Relaxed structures from a DFT study of O on N's site at the coherent twin boundary on (111) in BN (F-43m)

They can include metastable forms and reference structures, such as a clean host or a free molecule. Learned potentials proposed many of the starting structures, and made any amorphous part.

A guest at one site (B192N191O, charge +1), relaxed in r2SCAN:
384
Lattice="7.6573 -4.4209 0 0 8.8419 0 0 0 33.382" pbc="T T T"
N 3.828 -2.21 1.539
N 6.381 -2.21 1.539
N 0 0 1.539
N 2.552 0 1.539
N 5.105 0 1.539
N 1.276 2.211 1.539
N 3.828 2.211 1.539
N 6.381 2.211 1.539
N 0 4.421 1.539
N 2.552 4.421 1.539
N 5.105 4.421 1.539
N 1.276 6.631 1.539
B 5.105 -2.947 2.058
B 1.276 -0.737 2.058
B 3.828 -0.737 2.058
B 6.381 -0.737 2.058
B 0 1.474 2.058
B 2.552 1.474 2.058
B 5.105 1.474 2.058
B 1.276 3.684 2.058
B 3.828 3.684 2.058
B 6.381 3.684 2.058
B 0 5.895 2.058
B 2.552 5.895 2.058
N 5.105 -2.947 3.624
N 1.276 -0.737 3.624
N 3.828 -0.737 3.624
N 6.381 -0.737 3.624
N 0 1.474 3.624
N 2.552 1.474 3.624
N 5.105 1.474 3.624
N 1.276 3.684 3.624
N 3.828 3.684 3.624
N 6.381 3.684 3.624
N 0 5.895 3.624
N 2.552 5.895 3.624
B 6.381 -3.684 4.141
B 2.552 -1.474 4.141
B 5.105 -1.474 4.141
B 1.276 0.737 4.141
B 3.828 0.737 4.141
B 6.381 0.737 4.141
B 0 2.947 4.141
B 2.552 2.947 4.141
B 5.105 2.947 4.141
B 1.276 5.158 4.141
B 3.828 5.158 4.141
B 0 7.368 4.141
N 6.381 -3.684 5.71
N 2.552 -1.474 5.71
N 5.105 -1.474 5.71
N 1.276 0.737 5.71
N 3.828 0.737 5.71
N 6.381 0.737 5.71
N 0 2.947 5.71
N 2.552 2.947 5.71
N 5.105 2.947 5.71
N 1.276 5.158 5.71
N 3.828 5.158 5.71
N 0 7.368 5.71
B 3.828 -2.21 6.225
B 6.381 -2.21 6.225
B 0 0 6.224
B 2.552 0 6.224
B 5.105 0 6.224
B 1.276 2.211 6.224
B 3.829 2.211 6.224
B 6.381 2.211 6.225
B 0 4.421 6.225
B 2.552 4.421 6.224
B 5.105 4.421 6.225
B 1.276 6.631 6.225
N 3.828 -2.21 7.796
N 6.381 -2.21 7.796
N 0 0 7.796
N 2.552 0 7.795
N 5.105 0 7.796
N 1.276 2.211 7.795
N 3.829 2.211 7.795
N 6.381 2.211 7.796
N 0 4.421 7.796
N 2.552 4.421 7.796
N 5.105 4.421 7.796
N 1.276 6.631 7.796
B 5.105 -2.947 8.313
B 1.276 -0.737 8.313
B 3.829 -0.737 8.313
B 6.381 -0.737 8.313
B 0 1.474 8.313
B 2.552 1.474 8.312
B 5.105 1.474 8.313
B 1.276 3.684 8.313
B 3.829 3.684 8.313
B 6.381 3.684 8.313
B 0 5.895 8.313
B 2.552 5.895 8.313
N 5.105 -2.947 9.9
N 1.276 -0.737 9.899
N 3.828 -0.737 9.899
N 6.38 -0.736 9.9
N 0 1.474 9.899
N 2.552 1.474 9.898
N 5.105 1.474 9.899
N 1.276 3.684 9.899
N 3.829 3.684 9.899
N 6.381 3.684 9.9
N 0 5.895 9.9
N 2.552 5.894 9.9
B 3.829 -2.211 10.414
B 6.38 -2.21 10.414
B 0 0 10.413
B 2.552 -0.001 10.411
B 5.105 0 10.413
B 7.656 0.001 10.414
B 1.275 2.211 10.411
B 3.829 2.211 10.411
B 6.382 2.211 10.414
B 2.552 4.421 10.413
B 5.105 4.422 10.414
B 1.276 6.631 10.414
N 6.38 -2.209 11.989
N 0.001 0.001 11.989
N 2.552 0 11.987
N 5.103 0.001 11.989
N 7.656 0 11.989
N 1.276 2.211 11.987
N 3.829 2.211 11.987
N 6.382 2.211 11.989
N 2.552 4.42 11.989
N 5.106 4.421 11.989
N 1.276 6.63 11.989
N 3.828 6.63 11.989
B 6.381 -3.682 12.502
B 5.103 -1.474 12.502
B 7.654 -1.472 12.499
B 1.275 0.736 12.489
B 3.829 0.736 12.489
B 6.38 0.739 12.502
B 2.552 2.948 12.489
B 5.108 2.949 12.499
B 1.275 5.157 12.502
B 3.83 5.157 12.502
B 0.001 7.368 12.502
B 2.552 7.365 12.499
N 6.384 -3.682 14.077
N 5.101 -1.472 14.077
N 7.655 -1.472 14.075
N 1.282 0.741 14.08
N 3.822 0.741 14.08
N 6.377 0.739 14.077
N 2.552 2.94 14.08
N 5.107 2.949 14.075
N 1.276 5.154 14.077
N 3.829 5.154 14.077
N 0.004 7.37 14.077
N 2.552 7.366 14.075
B 2.552 1.474 14.506
B 5.105 -2.947 14.592
B 7.654 -2.94 14.589
B 3.824 -0.743 14.589
B 6.376 -0.734 14.593
B 5.108 1.481 14.589
B 1.268 3.684 14.589
B 3.836 3.684 14.589
B 6.386 3.687 14.593
B 0 5.895 14.592
B 2.552 5.889 14.593
B 1.28 8.099 14.589
N 5.105 -2.947 16.161
N 1.283 -0.731 16.162
N 3.821 -0.731 16.162
N 6.375 -0.734 16.161
N 0.008 1.477 16.162
O 2.552 1.474 16.162
N 5.097 1.477 16.162
N 1.277 3.676 16.162
N 3.827 3.676 16.162
N 6.386 3.687 16.161
N 0 5.895 16.161
N 2.552 5.889 16.161
B 6.371 -2.205 16.688
B 2.552 -0.076 16.71
B 0 0 16.691
B 5.105 0 16.691
B 7.647 0.005 16.688
B 1.21 2.249 16.71
B 3.895 2.249 16.71
B 6.39 2.216 16.688
B 2.552 4.421 16.691
B 5.114 4.426 16.688
B 1.276 6.62 16.688
B 3.828 6.62 16.688
N 6.38 -2.209 18.243
N 0 0.001 18.243
N 2.552 0.003 18.234
N 5.104 0.001 18.243
N 7.655 0.001 18.243
N 1.278 2.209 18.234
N 3.826 2.209 18.234
N 6.382 2.212 18.243
N 2.552 4.42 18.243
N 5.106 4.422 18.243
N 1.276 6.63 18.243
N 3.828 6.63 18.243
B 6.381 -3.683 18.774
B 5.104 -1.474 18.774
B 7.648 -1.468 18.775
B 1.27 0.733 18.771
B 3.834 0.733 18.771
B 6.381 0.738 18.774
B 2.552 2.954 18.771
B 5.114 2.953 18.775
B 1.275 5.157 18.774
B 3.83 5.157 18.774
B 0.001 7.368 18.774
B 2.552 7.358 18.775
N 6.381 -3.684 20.324
N 2.552 -1.473 20.322
N 5.104 -1.473 20.324
N 1.277 0.737 20.319
N 3.828 0.737 20.319
N 6.381 0.737 20.324
N 0 2.947 20.322
N 2.552 2.947 20.319
N 5.104 2.947 20.322
N 1.276 5.158 20.324
N 3.829 5.158 20.324
N 0 7.368 20.324
B 5.105 -2.947 20.854
B 7.656 -2.947 20.852
B 1.276 -0.737 20.852
B 3.829 -0.737 20.852
B 6.38 -0.736 20.854
B 2.552 1.474 20.851
B 5.105 1.474 20.852
B 1.276 3.685 20.852
B 3.829 3.685 20.852
B 6.382 3.685 20.854
B 0 5.895 20.854
B 2.552 5.894 20.854
N 5.105 -2.947 22.405
N 1.276 -0.736 22.404
N 3.828 -0.736 22.404
N 6.381 -0.737 22.405
N 0 1.474 22.404
N 2.552 1.474 22.403
N 5.104 1.474 22.404
N 1.276 3.684 22.404
N 3.828 3.684 22.404
N 6.381 3.684 22.405
N 0 5.895 22.405
N 2.552 5.895 22.405
B 3.828 -2.21 22.933
B 6.381 -2.21 22.933
B 0 0 22.933
B 2.552 0 22.932
B 5.105 0 22.933
B 1.276 2.211 22.932
B 3.828 2.211 22.932
B 6.381 2.211 22.933
B 0 4.421 22.933
B 2.552 4.421 22.933
B 5.105 4.421 22.933
B 1.276 6.632 22.933
N 3.828 -2.21 24.486
N 6.381 -2.21 24.486
N 0 0 24.486
N 2.552 0 24.485
N 5.105 0 24.486
N 1.276 2.21 24.485
N 3.828 2.21 24.485
N 6.381 2.211 24.486
N 0 4.421 24.486
N 2.552 4.421 24.486
N 5.104 4.421 24.486
N 1.276 6.632 24.486
B 6.381 -3.684 25.017
B 2.552 -1.473 25.017
B 5.105 -1.474 25.017
B 1.276 0.737 25.017
B 3.828 0.737 25.017
B 6.381 0.737 25.017
B 0 2.947 25.017
B 2.552 2.947 25.017
B 5.104 2.947 25.017
B 1.276 5.158 25.017
B 3.828 5.158 25.017
B 0 7.368 25.017
N 6.381 -3.684 26.585
N 2.552 -1.473 26.585
N 5.105 -1.474 26.585
N 1.276 0.737 26.585
N 3.828 0.737 26.585
N 6.381 0.737 26.585
N 0 2.947 26.585
N 2.552 2.947 26.585
N 5.105 2.947 26.585
N 1.276 5.158 26.585
N 3.828 5.158 26.585
N 0 7.368 26.585
B 3.828 -2.21 27.113
B 6.381 -2.21 27.113
B 0 0 27.113
B 2.552 0 27.113
B 5.105 0 27.113
B 1.276 2.211 27.113
B 3.828 2.211 27.113
B 6.381 2.211 27.113
B 0 4.421 27.113
B 2.552 4.421 27.113
B 5.105 4.421 27.113
B 1.276 6.632 27.113
N 3.828 -2.21 28.67
N 6.381 -2.21 28.67
N 0 0 28.67
N 2.552 0 28.67
N 5.105 0 28.67
N 1.276 2.211 28.67
N 3.828 2.211 28.67
N 6.381 2.211 28.67
N 0 4.421 28.67
N 2.552 4.421 28.67
N 5.105 4.421 28.67
N 1.276 6.631 28.67
B 5.105 -2.947 29.193
B 1.276 -0.737 29.193
B 3.828 -0.737 29.193
B 6.381 -0.737 29.193
B 0 1.474 29.193
B 2.552 1.474 29.193
B 5.105 1.474 29.193
B 1.276 3.684 29.193
B 3.828 3.684 29.193
B 6.381 3.684 29.193
B 0 5.895 29.193
B 2.552 5.895 29.193
N 5.105 -2.947 30.753
N 1.276 -0.737 30.753
N 3.828 -0.737 30.753
N 6.381 -0.737 30.753
N 0 1.474 30.753
N 2.552 1.474 30.753
N 5.105 1.474 30.753
N 1.276 3.684 30.753
N 3.828 3.684 30.753
N 6.381 3.684 30.753
N 0 5.895 30.753
N 2.552 5.895 30.753
B 6.381 -3.684 31.275
B 2.552 -1.474 31.275
B 5.105 -1.474 31.275
B 1.276 0.737 31.275
B 3.828 0.737 31.275
B 6.381 0.737 31.275
B 0 2.947 31.275
B 2.552 2.947 31.275
B 5.105 2.947 31.275
B 1.276 5.158 31.275
B 3.828 5.158 31.275
B 0 7.368 31.275
N 6.381 -3.684 32.837
N 2.552 -1.474 32.837
N 5.105 -1.474 32.837
N 1.276 0.737 32.837
N 3.828 0.737 32.837
N 6.381 0.737 32.837
N 0 2.947 32.837
N 2.552 2.947 32.837
N 5.105 2.947 32.837
N 1.276 5.158 32.837
N 3.828 5.158 32.837
N 0 7.368 32.837
B 3.828 -2.21 33.357
B 6.381 -2.21 33.357
B 0 0 33.357
B 2.552 0 33.357
B 5.105 0 33.357
B 1.276 2.211 33.357
B 3.828 2.211 33.357
B 6.381 2.211 33.357
B 0 4.421 33.357
B 2.552 4.421 33.357
B 5.105 4.421 33.357
B 1.276 6.631 33.357

A guest at one site (B192N191O, charge +1), relaxed in r2SCAN:
384
Lattice="7.6573 -4.4209 0 0 8.8419 0 0 0 33.382" pbc="T T T"
N 3.834 -2.213 1.556
N 6.388 -2.216 1.556
O 0 0 1.557
N 2.545 -0.003 1.556
N 5.105 0 1.555
N 1.269 2.205 1.556
N 3.824 2.208 1.556
N 6.382 2.219 1.556
N 0 4.427 1.556
N 2.553 4.421 1.555
N 5.113 4.418 1.556
N 1.275 6.64 1.556
B 5.105 -2.947 2.085
B 1.343 -0.775 2.105
B 3.838 -0.742 2.082
B 6.382 -0.726 2.082
B 2.553 1.474 2.085
B 5.095 1.469 2.082
B 0 1.55 2.105
B 6.315 3.646 2.105
B 1.276 3.695 2.082
B 3.819 3.679 2.082
B 0 5.895 2.085
B 2.562 5.889 2.082
N 5.106 -2.947 3.637
N 1.274 -0.735 3.628
N 3.83 -0.738 3.637
N 6.382 -0.735 3.637
N 0 1.471 3.628
N 2.552 1.473 3.637
N 5.103 1.473 3.637
N 1.276 3.686 3.637
N 3.828 3.683 3.637
N 6.383 3.686 3.628
N 0 5.896 3.637
N 2.554 5.894 3.637
B 6.375 -3.68 4.165
B 2.562 -1.479 4.169
B 5.106 -1.473 4.168
B 1.283 0.741 4.165
B 3.829 0.736 4.168
B 6.38 0.738 4.168
B 2.552 2.948 4.168
B 5.096 2.942 4.169
B 0 2.958 4.169
B 1.278 5.158 4.168
B 3.829 5.157 4.168
B 0 7.361 4.165
N 6.382 -3.684 5.713
N 2.552 -1.473 5.716
N 5.105 -1.474 5.718
N 1.276 0.737 5.713
N 3.829 0.737 5.718
N 6.381 0.737 5.718
N 0 2.947 5.716
N 2.552 2.947 5.718
N 5.105 2.948 5.716
N 1.277 5.158 5.718
N 3.829 5.158 5.718
N 0 7.369 5.713
B 3.83 -2.211 6.247
B 6.381 -2.21 6.246
B 0 0 6.245
B 2.553 0 6.246
B 5.105 0 6.248
B 1.277 2.211 6.246
B 3.828 2.21 6.247
B 6.381 2.21 6.246
B 0 4.422 6.247
B 2.553 4.421 6.248
B 5.104 4.421 6.246
B 1.277 6.631 6.246
N 3.829 -2.21 7.798
N 6.382 -2.211 7.797
N 0 0 7.796
N 2.552 0 7.797
N 5.105 0 7.798
N 1.276 2.21 7.797
N 3.829 2.211 7.798
N 6.382 2.211 7.797
N 0 4.421 7.798
N 2.553 4.421 7.798
N 5.106 4.421 7.797
N 1.276 6.632 7.797
B 5.105 -2.947 8.33
B 1.276 -0.737 8.33
B 3.829 -0.737 8.331
B 6.381 -0.737 8.331
B 0 1.474 8.33
B 2.553 1.474 8.33
B 5.105 1.474 8.331
B 1.277 3.684 8.331
B 3.829 3.684 8.331
B 6.382 3.684 8.33
B 0 5.895 8.33
B 2.553 5.895 8.331
N 5.105 -2.947 9.896
N 1.276 -0.737 9.896
N 3.829 -0.737 9.896
N 6.381 -0.737 9.896
N 0 1.474 9.896
N 2.553 1.474 9.896
N 5.105 1.474 9.896
N 1.277 3.684 9.896
N 3.829 3.684 9.896
N 6.382 3.684 9.896
N 0 5.895 9.896
N 2.553 5.895 9.896
B 3.829 -2.21 10.426
B 6.381 -2.21 10.426
B 0 0 10.426
B 2.553 0 10.426
B 5.105 0 10.426
B 1.276 2.211 10.426
B 3.829 2.211 10.426
B 6.381 2.211 10.426
B 0 4.421 10.426
B 2.553 4.421 10.426
B 5.105 4.421 10.426
B 1.276 6.632 10.426
N 3.829 -2.21 11.98
N 6.381 -2.21 11.98
N 0 0 11.98
N 2.553 0 11.98
N 5.105 0 11.98
N 1.276 2.211 11.98
N 3.829 2.211 11.98
N 6.381 2.211 11.98
N 0 4.421 11.98
N 2.553 4.421 11.98
N 5.105 4.421 11.98
N 1.276 6.632 11.98
B 6.381 -3.684 12.506
B 2.553 -1.473 12.506
B 5.105 -1.473 12.506
B 1.276 0.737 12.506
B 3.829 0.737 12.506
B 6.381 0.737 12.506
B 0 2.947 12.506
B 2.553 2.947 12.506
B 5.105 2.948 12.506
B 1.277 5.158 12.506
B 3.829 5.158 12.506
B 0 7.368 12.506
N 6.381 -3.684 14.063
N 2.553 -1.473 14.063
N 5.105 -1.473 14.063
N 1.276 0.737 14.063
N 3.829 0.737 14.063
N 6.381 0.737 14.063
N 0 2.947 14.063
N 2.553 2.947 14.063
N 5.105 2.947 14.063
N 1.277 5.158 14.063
N 3.829 5.158 14.063
N 0 7.368 14.063
B 5.105 -2.947 14.587
B 1.276 -0.737 14.587
B 3.829 -0.737 14.587
B 6.381 -0.737 14.587
B 0 1.474 14.587
B 2.553 1.474 14.587
B 5.105 1.474 14.587
B 1.276 3.684 14.587
B 3.829 3.684 14.587
B 6.381 3.684 14.587
B 0 5.895 14.587
B 2.553 5.895 14.587
N 5.105 -2.947 16.147
N 1.276 -0.737 16.147
N 3.829 -0.737 16.147
N 6.381 -0.737 16.147
N 0 1.474 16.147
N 2.553 1.474 16.147
N 5.105 1.474 16.147
N 1.276 3.684 16.147
N 3.829 3.684 16.147
N 6.381 3.684 16.147
N 0 5.895 16.147
N 2.553 5.895 16.147
B 3.829 -2.21 16.668
B 6.381 -2.21 16.668
B 0 0 16.668
B 2.553 0 16.668
B 5.105 0 16.668
B 1.276 2.211 16.668
B 3.829 2.211 16.668
B 6.381 2.211 16.668
B 0 4.421 16.668
B 2.553 4.421 16.668
B 5.105 4.421 16.668
B 1.276 6.632 16.668
N 3.829 -2.21 18.231
N 6.381 -2.21 18.231
N 0 0 18.231
N 2.553 0 18.231
N 5.105 0 18.231
N 1.276 2.211 18.231
N 3.829 2.211 18.231
N 6.381 2.211 18.231
N 0 4.421 18.231
N 2.553 4.421 18.231
N 5.105 4.421 18.231
N 1.276 6.632 18.231
B 6.381 -3.684 18.751
B 2.553 -1.473 18.751
B 5.105 -1.473 18.751
B 1.276 0.737 18.751
B 3.829 0.737 18.751
B 6.381 0.737 18.751
B 0 2.947 18.751
B 2.553 2.947 18.751
B 5.105 2.947 18.751
B 1.276 5.158 18.751
B 3.829 5.158 18.751
B 0 7.368 18.751
N 6.381 -3.684 20.315
N 2.553 -1.473 20.315
N 5.105 -1.473 20.315
N 1.276 0.737 20.315
N 3.829 0.737 20.315
N 6.381 0.737 20.315
N 0 2.947 20.315
N 2.553 2.947 20.315
N 5.105 2.947 20.315
N 1.276 5.158 20.315
N 3.829 5.158 20.315
N 0 7.368 20.315
B 5.105 -2.947 20.833
B 1.276 -0.737 20.833
B 3.829 -0.737 20.833
B 6.381 -0.737 20.833
B 0 1.474 20.833
B 2.553 1.474 20.833
B 5.105 1.474 20.833
B 1.276 3.684 20.833
B 3.829 3.684 20.833
B 6.381 3.684 20.833
B 0 5.895 20.833
B 2.553 5.895 20.833
N 5.105 -2.947 22.4
N 1.276 -0.737 22.4
N 3.829 -0.737 22.4
N 6.381 -0.737 22.4
N 0 1.474 22.4
N 2.553 1.474 22.4
N 5.105 1.474 22.4
N 1.276 3.684 22.4
N 3.829 3.684 22.4
N 6.381 3.684 22.4
N 0 5.895 22.4
N 2.553 5.895 22.4
B 3.829 -2.21 22.916
B 6.381 -2.21 22.916
B 0 0 22.916
B 2.553 0 22.916
B 5.105 0 22.916
B 1.276 2.211 22.916
B 3.829 2.211 22.916
B 6.381 2.211 22.916
B 0 4.421 22.916
B 2.553 4.421 22.916
B 5.105 4.421 22.916
B 1.276 6.632 22.916
N 3.829 -2.21 24.485
N 6.381 -2.21 24.485
N 0 0 24.485
N 2.553 0 24.485
N 5.105 0 24.485
N 1.276 2.211 24.485
N 3.829 2.211 24.485
N 6.381 2.211 24.485
N 0 4.421 24.485
N 2.553 4.421 24.485
N 5.105 4.421 24.485
N 1.277 6.632 24.485
B 6.381 -3.684 25.004
B 2.553 -1.473 25.004
B 5.105 -1.473 25.004
B 1.277 0.737 25.004
B 3.829 0.737 25.004
B 6.381 0.737 25.004
B 0 2.948 25.004
B 2.553 2.948 25.004
B 5.105 2.947 25.004
B 1.276 5.158 25.004
B 3.829 5.158 25.004
B 0 7.368 25.004
N 6.381 -3.684 26.588
N 2.553 -1.474 26.589
N 5.105 -1.473 26.589
N 1.277 0.737 26.588
N 3.829 0.737 26.589
N 6.381 0.737 26.589
N 0 2.948 26.589
N 2.553 2.948 26.589
N 5.105 2.947 26.589
N 1.277 5.158 26.589
N 3.829 5.158 26.589
N 0 7.368 26.588
B 3.829 -2.21 27.104
B 6.381 -2.21 27.104
B 0 0 27.103
B 2.553 0 27.104
B 5.105 0 27.104
B 1.277 2.211 27.104
B 3.829 2.211 27.104
B 6.381 2.21 27.104
B 0 4.421 27.104
B 2.553 4.421 27.104
B 5.105 4.421 27.104
B 1.277 6.631 27.104
N 3.829 -2.21 28.677
N 6.381 -2.21 28.677
N 0 0 28.676
N 2.553 0 28.677
N 5.105 0 28.677
N 1.277 2.211 28.677
N 3.829 2.21 28.677
N 6.381 2.21 28.677
N 0 4.422 28.677
N 2.553 4.421 28.677
N 5.105 4.421 28.677
N 1.277 6.631 28.677
B 5.105 -2.947 29.188
B 1.277 -0.737 29.186
B 3.83 -0.737 29.189
B 6.381 -0.736 29.189
B 0 1.475 29.186
B 2.553 1.474 29.188
B 5.104 1.473 29.189
B 1.277 3.685 29.189
B 3.828 3.684 29.189
B 6.381 3.684 29.186
B 0 5.895 29.188
B 2.553 5.894 29.189
N 5.106 -2.948 30.766
N 1.277 -0.737 30.763
N 3.83 -0.737 30.765
N 6.382 -0.735 30.765
N 0 1.474 30.763
N 2.551 1.473 30.766
N 5.104 1.474 30.765
N 1.276 3.685 30.765
N 3.828 3.683 30.765
N 6.381 3.684 30.763
N 0 5.896 30.766
N 2.554 5.894 30.765
B 6.38 -3.683 31.265
B 2.556 -1.475 31.276
B 5.107 -1.473 31.278
B 1.277 0.738 31.265
B 3.828 0.735 31.278
B 6.38 0.738 31.278
B 2.551 2.948 31.278
B 5.102 2.946 31.276
B 0 2.951 31.276
B 1.278 5.159 31.278
B 3.829 5.156 31.278
B 0 7.367 31.265
N 6.388 -3.688 32.857
N 2.555 -1.475 32.852
N 5.109 -1.475 32.854
N 1.27 0.733 32.857
N 3.825 0.735 32.854
N 6.381 0.741 32.854
N 2.549 2.946 32.854
N 5.103 2.946 32.852
N 0 2.95 32.852
N 1.277 5.162 32.854
N 3.832 5.156 32.854
N 0 7.376 32.857
B 0 0 33.282
B 3.834 -2.213 33.369
B 6.386 -2.204 33.365
B 2.556 -0.007 33.365
B 5.105 0 33.369
B 1.272 2.217 33.365
B 3.824 2.208 33.369
B 6.374 2.211 33.365
B 0 4.427 33.369
B 2.553 4.421 33.369
B 5.102 4.414 33.365
B 1.284 6.632 33.365
